Relaxed surfaces of MgF2 (P42/mnm)

Miller indices refer to the conventional cell with roughly a = 4.6 Å, c = 3.0 Å. A slab's termination, or an adsorbate's site, needn't be the most stable one. Unless it was free, the lattice is the bulk crystal's, which may come from another functional.

A (101) slab (20 F and 10 Mg atoms), relaxed in r2SCAN:
30
Lattice="4.6217 0 0 0 5.5354 0 0 0 26.0354" pbc="T T F"
F 3.688 0.073 7.209
F 3.245 2.841 7.209
Mg 4.488 1.608 7.977
Mg 2.445 4.375 7.977
F 1.403 0.489 8.64
F 0.908 3.257 8.64
F 3.717 1.745 9.77
F 3.215 4.513 9.77
Mg 2.287 0.587 10.471
Mg 0.024 3.355 10.471
F 1.418 2.199 11.232
F 0.893 4.967 11.232
F 3.192 0.643 12.261
F 3.741 3.41 12.261
Mg 2.311 2.262 13.018
Mg 0 5.03 13.018
F 0.881 1.114 13.774
F 1.43 3.881 13.774
F 3.204 2.325 14.803
F 3.729 5.093 14.803
Mg 4.597 1.169 15.565
Mg 2.335 3.937 15.565
F 1.406 0.011 16.265
F 0.904 2.779 16.265
F 3.714 1.267 17.396
F 3.219 4.035 17.396
Mg 2.177 0.149 18.058
Mg 0.134 2.917 18.058
F 1.377 1.683 18.826
F 0.934 4.451 18.826

A (110) slab (20 F and 10 Mg atoms), relaxed in r2SCAN:
30
Lattice="3.0464 0 0 0 6.5361 0 0 0 29.9681" pbc="T T F"
F 0 0 7.143
Mg 1.523 0 8.272
F 1.523 2.038 8.342
F 1.523 4.498 8.342
Mg 0 3.268 8.548
F 0 0 9.696
F 0 3.268 10.465
Mg 0 0 11.668
F 1.523 1.296 11.71
F 1.523 5.24 11.71
Mg 1.523 3.268 11.764
F 0 3.268 13.022
F 0 0 13.683
Mg 1.523 0 14.984
F 1.523 1.982 14.984
Mg 0 3.268 14.984
F 1.523 4.554 14.984
F 0 0 16.285
F 0 3.268 16.946
Mg 1.523 3.268 18.204
Mg 0 0 18.3
F 1.523 1.296 18.258
F 1.523 5.24 18.258
F 0 3.268 19.503
F 0 0 20.272
Mg 0 3.268 21.42
F 1.523 2.038 21.626
F 1.523 4.498 21.626
Mg 1.523 0 21.696
F 0 0 22.825

A (100) slab (12 F and 6 Mg atoms), relaxed in r2SCAN:
18
Lattice="3.0464 0 0 0 4.6217 0 0 0 27.6957" pbc="T T F"
F 0 3.006 7.093
Mg 1.523 2.406 8.058
F 0 1.335 8.911
F 1.523 3.708 9.505
Mg 0 0.032 10.382
F 1.523 0.962 11.274
F 0 3.269 11.797
Mg 1.523 2.345 12.692
F 0 1.423 13.592
F 1.523 3.734 14.104
Mg 0 0.034 15.003
F 1.523 0.958 15.899
F 0 3.273 16.422
Mg 1.523 2.343 17.314
F 0 1.397 18.191
F 1.523 3.646 18.784
Mg 0 0.096 19.638
F 1.523 0.695 20.603

A (310) slab (32 F and 16 Mg atoms), relaxed in r2SCAN with the first 20 atoms held:
48
Lattice="3.0464 0 0 0 14.6152 0 0 0 27.7401" pbc="T T F"
F 1.523 1.771 11.545
F 0 14.039 11.811
Mg 0 2.923 12.121
Mg 1.523 10.231 12.121
F 0 6.422 12.43
F 1.523 4.075 12.697
F 1.523 12.002 13.006
F 0 9.655 13.272
Mg 1.523 5.846 13.582
Mg 0 13.154 13.582
F 0 2.037 13.892
F 1.523 14.306 14.158
F 1.523 7.617 14.468
F 0 5.27 14.734
Mg 1.523 1.462 15.044
Mg 0 8.769 15.044
F 0 12.268 15.353
F 1.523 9.921 15.62
F 1.523 3.233 15.929
F 0 0.886 16.196
F 1.523 0.518 6.998
Mg 0 1.4 7.747
F 0 5.006 8.089
F 1.523 2.624 8.261
F 1.523 10.73 8.494
Mg 1.523 4.43 9.063
Mg 0 11.623 9.204
F 0 0.562 9.513
F 1.523 12.879 9.711
F 1.523 6.284 10.003
F 0 3.871 10.385
Mg 1.523 0.007 10.649
Mg 0 7.249 10.693
F 0 10.786 10.975
F 1.523 8.483 11.131
Mg 0 4.382 16.504
Mg 1.523 11.614 16.592
F 0 7.917 16.823
F 1.523 5.508 17.106
F 1.523 13.463 17.507
F 0 11.163 17.663
Mg 0 14.596 17.879
Mg 1.523 7.257 17.997
F 0 3.455 18.266
F 1.523 1.007 18.691
F 0 6.993 19.112
Mg 1.523 2.831 19.49
F 0 2.65 20.596

A (211) slab (24 F and 12 Mg atoms), relaxed in r2SCAN:
36
Lattice="5.5354 0 0 2.1823 6.8731 0 0 0 23.9083" pbc="T T F"
F 2.001 2.012 7.013
F 4.996 1.41 7.627
Mg 1.097 0.416 7.721
F 4.735 6.091 7.85
Mg 2.124 3.637 7.887
F 2.065 5.578 7.935
F 6.028 3.75 8.864
F 3.362 3.387 9.272
Mg 5.977 5.705 9.27
Mg 4.93 2.166 9.385
F 1.05 1.06 9.59
F 3.784 0.685 9.962
F 4.462 5.598 10.616
F 1.705 5.277 10.859
Mg 2.188 0.647 11.132
F 4.877 2.899 11.241
Mg 3.307 4.104 11.167
F 2.117 2.591 11.624
F 0.571 0.607 12.284
F 3.346 0.298 12.667
Mg 7.099 5.967 12.741
Mg 6.035 2.55 12.777
F 3.165 4.793 13.049
F 5.944 4.473 13.292
F 4.439 2.512 13.947
F 1.638 2.138 14.318
Mg 3.293 1.032 14.524
Mg 4.429 4.366 14.639
F 7.044 6.683 14.637
F 4.378 6.321 15.044
F 2.805 4.492 15.973
Mg 2.746 6.433 16.022
F 5.671 3.979 16.058
Mg 1.591 2.781 16.187
F 3.228 1.788 16.282
F 0.687 1.185 16.895

A (210) slab (20 F and 10 Mg atoms), relaxed in r2SCAN with the first 12 atoms held:
30
Lattice="3.0464 0 0 0 10.3345 0 0 0 25.2502" pbc="T T F"
F 1.523 7.046 11.075
F 0 1.441 11.294
Mg 0 8.268 11.482
F 0 4.76 11.671
F 1.523 9.489 11.889
Mg 1.523 1.033 12.516
F 1.523 2.912 13.142
F 0 7.641 13.361
Mg 0 4.134 13.549
F 0 0.626 13.737
F 1.523 5.356 13.956
Mg 1.523 7.234 14.583
F 0 9.37 7.193
Mg 1.523 9.352 8.317
F 1.523 0.959 8.829
F 0 5.548 9.237
Mg 0 2.08 9.489
F 0 8.964 9.623
F 1.523 3.266 9.697
Mg 1.523 5.221 10.357
F 1.523 9.119 15.302
F 0 3.451 15.407
Mg 0 0.051 15.579
F 0 6.882 15.793
F 1.523 1.114 16.124
Mg 1.523 3.084 16.788
F 1.523 4.999 17.322
Mg 0 6.277 17.655
F 0 2.671 17.841
F 1.523 7.274 18.249

A (320) slab (32 F and 16 Mg atoms), relaxed in r2SCAN with the first 21 atoms held:
48
Lattice="3.0464 0 0 0 16.6639 0 0 0 25.8187" pbc="T T F"
F 0 2.175 11.006
F 0 5.516 10.968
Mg 1.523 12.177 10.987
F 1.523 14.119 11.375
Mg 0 15.382 11.628
F 1.523 16.645 11.88
F 0 11.925 12.249
Mg 1.523 1.923 12.268
F 0 8.585 12.287
F 1.523 3.864 12.657
Mg 0 5.127 12.909
F 1.523 6.39 13.162
F 0 1.67 13.531
Mg 1.523 8.332 13.55
F 0 14.994 13.569
F 1.523 10.274 13.939
Mg 0 11.537 14.191
F 1.523 12.799 14.444
F 0 8.079 14.813
Mg 1.523 14.741 14.832
F 0 4.739 14.851
F 0 16.272 7.177
F 1.523 11.669 7.356
Mg 0 12.741 7.819
F 1.523 14.041 7.995
Mg 1.523 16.015 8.285
F 0 6.03 8.466
F 1.523 1.372 8.696
Mg 0 2.516 9.114
F 1.523 3.781 9.187
Mg 1.523 5.768 9.562
F 0 12.36 9.742
F 0 15.81 9.696
F 1.523 7.787 9.993
Mg 0 8.933 10.393
F 1.523 10.209 10.501
F 1.523 0.069 15.3
Mg 0 1.281 15.403
F 1.523 2.462 15.856
F 0 14.532 16.012
F 0 11.062 16.118
Mg 1.523 4.447 16.24
F 1.523 6.474 16.612
Mg 0 7.682 16.689
F 1.523 8.868 17.201
F 0 4.287 17.364
Mg 1.523 10.868 17.463
F 0 10.974 18.581
